Relaxed structures: Ti2SiAsTe2

In Ti2SiAsTe2, every As atom was replaced by P, Sb or Bi. Each began in the structure of Ti2SiAsTe2, and the atoms and the lattice relaxed within its symmetry.

Ti2SiAsTe2 (P-4m2), relaxed in rVV10 (our DFT code):
{"group": "P-4m2", "cell": {"a": 3.65, "c": 9.821}, "sites": [["As", "1b", 0.5, 0.5, 0], ["Si", "1a", 0, 0, 0], ["Te", "2g", 0, 0.5, 0.6624], ["Ti", "2g", 0, 0.5, 0.2008]]}

Ti2SiAsTe2 (P-4m2), relaxed in optB88-vdW (VASP):
{"group": "P-4m2", "cell": {"a": 3.636, "c": 9.749}, "sites": [["As", "1b", 0.5, 0.5, 0], ["Si", "1a", 0, 0, 0], ["Te", "2g", 0, 0.5, 0.6625], ["Ti", "2g", 0, 0.5, 0.2016]]}

Ti2SiAsTe2 (P-4m2), relaxed in BEEF-vdW (VASP):
{"group": "P-4m2", "cell": {"a": 3.624, "c": 9.972}, "sites": [["As", "1b", 0.5, 0.5, 0], ["Si", "1a", 0, 0, 0], ["Te", "2g", 0, 0.5, 0.669], ["Ti", "2g", 0, 0.5, 0.1967]]}

Ti2SiAsTe2 (P-4m2), relaxed in r2SCAN+rVV10 (VASP):
{"group": "P-4m2", "cell": {"a": 3.6, "c": 9.749}, "sites": [["As", "1b", 0.5, 0.5, 0], ["Si", "1a", 0, 0, 0], ["Te", "2g", 0, 0.5, 0.6636], ["Ti", "2g", 0, 0.5, 0.2005]]}

Ti2SiAsTe2 (P-4m2), relaxed in HSE06+D3(BJ) (our DFT code):
{"group": "P-4m2", "cell": {"a": 3.541, "c": 9.028}, "sites": [["As", "1b", 0.5, 0.5, 0], ["Si", "1a", 0, 0, 0], ["Te", "2g", 0, 0.5, 0.6492], ["Ti", "2g", 0, 0.5, 0.2121]]}

Ti2SiAsTe2 (P-4m2), relaxed in LDA (CP2K):
{"group": "P-4m2", "cell": {"a": 3.558, "c": 9.433}, "sites": [["As", "1b", 0.5, 0.5, 0], ["Si", "1a", 0, 0, 0], ["Te", "2g", 0, 0.5, 0.6587], ["Ti", "2g", 0, 0.5, 0.2043]]}

Ti2SiPTe2 (P-4m2), relaxed in rVV10 (our DFT code):
{"group": "P-4m2", "cell": {"a": 3.561, "c": 9.904}, "sites": [["P", "1b", 0.5, 0.5, 0], ["Si", "1a", 0, 0, 0], ["Te", "2g", 0, 0.5, 0.6641], ["Ti", "2g", 0, 0.5, 0.1945]]}

Ti2SiPTe2 (P-4m2), relaxed in optB88-vdW (VASP):
{"group": "P-4m2", "cell": {"a": 3.55, "c": 9.838}, "sites": [["P", "1b", 0.5, 0.5, 0], ["Si", "1a", 0, 0, 0], ["Te", "2g", 0, 0.5, 0.6645], ["Ti", "2g", 0, 0.5, 0.1954]]}

Ti2SiPTe2 (P-4m2), relaxed in HSE06+D3(BJ) (our DFT code):
{"group": "P-4m2", "cell": {"a": 3.459, "c": 9.171}, "sites": [["P", "1b", 0.5, 0.5, 0], ["Si", "1a", 0, 0, 0], ["Te", "2g", 0, 0.5, 0.6523], ["Ti", "2g", 0, 0.5, 0.2047]]}

Ti2SiPTe2 (P-4m2), relaxed in LDA (CP2K):
{"group": "P-4m2", "cell": {"a": 3.479, "c": 9.545}, "sites": [["P", "1b", 0.5, 0.5, 0], ["Si", "1a", 0, 0, 0], ["Te", "2g", 0, 0.5, 0.6613], ["Ti", "2g", 0, 0.5, 0.1979]]}

Ti2SiSbTe2 (P-4m2), relaxed in rVV10 (our DFT code):
{"group": "P-4m2", "cell": {"a": 3.925, "c": 8.356}, "sites": [["Sb", "1b", 0.5, 0.5, 0], ["Si", "1a", 0, 0, 0], ["Te", "2g", 0, 0.5, 0.6258], ["Ti", "2g", 0, 0.5, 0.247]]}

Ti2SiSbTe2 (P-4m2), relaxed in optB88-vdW (VASP):
{"group": "P-4m2", "cell": {"a": 3.912, "c": 8.261}, "sites": [["Sb", "1b", 0.5, 0.5, 0], ["Si", "1a", 0, 0, 0], ["Te", "2g", 0, 0.5, 0.6249], ["Ti", "2g", 0, 0.5, 0.2491]]}

Ti2SiSbTe2 (P-4m2), relaxed in r2SCAN+rVV10 (VASP):
{"group": "P-4m2", "cell": {"a": 3.871, "c": 8.219}, "sites": [["Sb", "1b", 0.5, 0.5, 0], ["Si", "1a", 0, 0, 0], ["Te", "2g", 0, 0.5, 0.6249], ["Ti", "2g", 0, 0.5, 0.2486]]}

Ti2SiSbTe2 (P-4m2), relaxed in HSE06+D3(BJ) (our DFT code):
{"group": "P-4m2", "cell": {"a": 3.784, "c": 7.954}, "sites": [["Sb", "1b", 0.5, 0.5, 0], ["Si", "1a", 0, 0, 0], ["Te", "2g", 0, 0.5, 0.6238], ["Ti", "2g", 0, 0.5, 0.2508]]}

Ti2SiSbTe2 (P-4m2), relaxed in LDA (CP2K):
{"group": "P-4m2", "cell": {"a": 3.818, "c": 8.115}, "sites": [["Sb", "1b", 0.5, 0.5, 0], ["Si", "1a", 0, 0, 0], ["Te", "2g", 0, 0.5, 0.6245], ["Ti", "2g", 0, 0.5, 0.2486]]}

Ti2SiBiTe2 (P-4m2), relaxed in rVV10 (our DFT code):
{"group": "P-4m2", "cell": {"a": 4.023, "c": 8.315}, "sites": [["Bi", "1b", 0.5, 0.5, 0], ["Si", "1a", 0, 0, 0], ["Te", "2g", 0, 0.5, 0.6236], ["Ti", "2g", 0, 0.5, 0.257]]}

Ti2SiBiTe2 (P-4m2), relaxed in optB88-vdW (VASP):
{"group": "P-4m2", "cell": {"a": 4.003, "c": 8.246}, "sites": [["Bi", "1b", 0.5, 0.5, 0], ["Si", "1a", 0, 0, 0], ["Te", "2g", 0, 0.5, 0.6234], ["Ti", "2g", 0, 0.5, 0.2579]]}

Ti2SiBiTe2 (P-4m2), relaxed in BEEF-vdW (VASP):
{"group": "P-4m2", "cell": {"a": 3.996, "c": 8.267}, "sites": [["Bi", "1b", 0.5, 0.5, 0], ["Si", "1a", 0, 0, 0], ["Te", "2g", 0, 0.5, 0.6235], ["Ti", "2g", 0, 0.5, 0.2571]]}

Ti2SiBiTe2 (P-4m2), relaxed in r2SCAN+rVV10 (VASP):
{"group": "P-4m2", "cell": {"a": 3.96, "c": 8.195}, "sites": [["Bi", "1b", 0.5, 0.5, 0], ["Si", "1a", 0, 0, 0], ["Te", "2g", 0, 0.5, 0.6232], ["Ti", "2g", 0, 0.5, 0.2567]]}

Ti2SiBiTe2 (P-4m2), relaxed in HSE06+D3(BJ) (our DFT code):
{"group": "P-4m2", "cell": {"a": 3.869, "c": 7.951}, "sites": [["Bi", "1b", 0.5, 0.5, 0], ["Si", "1a", 0, 0, 0], ["Te", "2g", 0, 0.5, 0.6228], ["Ti", "2g", 0, 0.5, 0.2569]]}

Ti2SiBiTe2 (P-4m2), relaxed in LDA (CP2K):
{"group": "P-4m2", "cell": {"a": 3.901, "c": 8.101}, "sites": [["Bi", "1b", 0.5, 0.5, 0], ["Si", "1a", 0, 0, 0], ["Te", "2g", 0, 0.5, 0.6226], ["Ti", "2g", 0, 0.5, 0.2562]]}

Ti2SiSbTe2 (P-4m2), held on the lattice of Ti2SiAsTe2, relaxed in r2SCAN+D3(BJ) (our DFT code):
{"group": "P-4m2", "cell": {"a": 3.585, "c": 9.654}, "sites": [["Sb", "1b", 0.5, 0.5, 0], ["Si", "1a", 0, 0, 0], ["Te", "2g", 0, 0.5, 0.6534], ["Ti", "2g", 0, 0.5, 0.2138]]}

Ti2SiSbTe2 (P-4m2), held on the lattice of Ti2SiAsTe2, relaxed in rVV10 (our DFT code):
{"group": "P-4m2", "cell": {"a": 3.65, "c": 9.821}, "sites": [["Sb", "1b", 0.5, 0.5, 0], ["Si", "1a", 0, 0, 0], ["Te", "2g", 0, 0.5, 0.654], ["Ti", "2g", 0, 0.5, 0.2126]]}

Ti2SiSbTe2 (P-4m2), held on the lattice of Ti2SiAsTe2, relaxed in optB88-vdW (VASP):
{"group": "P-4m2", "cell": {"a": 3.635, "c": 9.752}, "sites": [["Sb", "1b", 0.5, 0.5, 0], ["Si", "1a", 0, 0, 0], ["Te", "2g", 0, 0.5, 0.6538], ["Ti", "2g", 0, 0.5, 0.2136]]}

Ti2SiSbTe2 (P-4m2), held on the lattice of Ti2SiAsTe2, relaxed in r2SCAN+rVV10 (VASP):
{"group": "P-4m2", "cell": {"a": 3.6, "c": 9.746}, "sites": [["Sb", "1b", 0.5, 0.5, 0], ["Si", "1a", 0, 0, 0], ["Te", "2g", 0, 0.5, 0.6548], ["Ti", "2g", 0, 0.5, 0.2127]]}

Ti2SiSbTe2 (P-4m2), held on the lattice of Ti2SiAsTe2, relaxed in HSE06+D3(BJ) (our DFT code):
{"group": "P-4m2", "cell": {"a": 3.541, "c": 9.028}, "sites": [["Sb", "1b", 0.5, 0.5, 0], ["Si", "1a", 0, 0, 0], ["Te", "2g", 0, 0.5, 0.6419], ["Ti", "2g", 0, 0.5, 0.2239]]}

Ti2SiSbTe2 (P-4m2), held on the lattice of Ti2SiAsTe2, relaxed in LDA (CP2K):
{"group": "P-4m2", "cell": {"a": 3.558, "c": 9.433}, "sites": [["Sb", "1b", 0.5, 0.5, 0], ["Si", "1a", 0, 0, 0], ["Te", "2g", 0, 0.5, 0.6498], ["Ti", "2g", 0, 0.5, 0.2167]]}
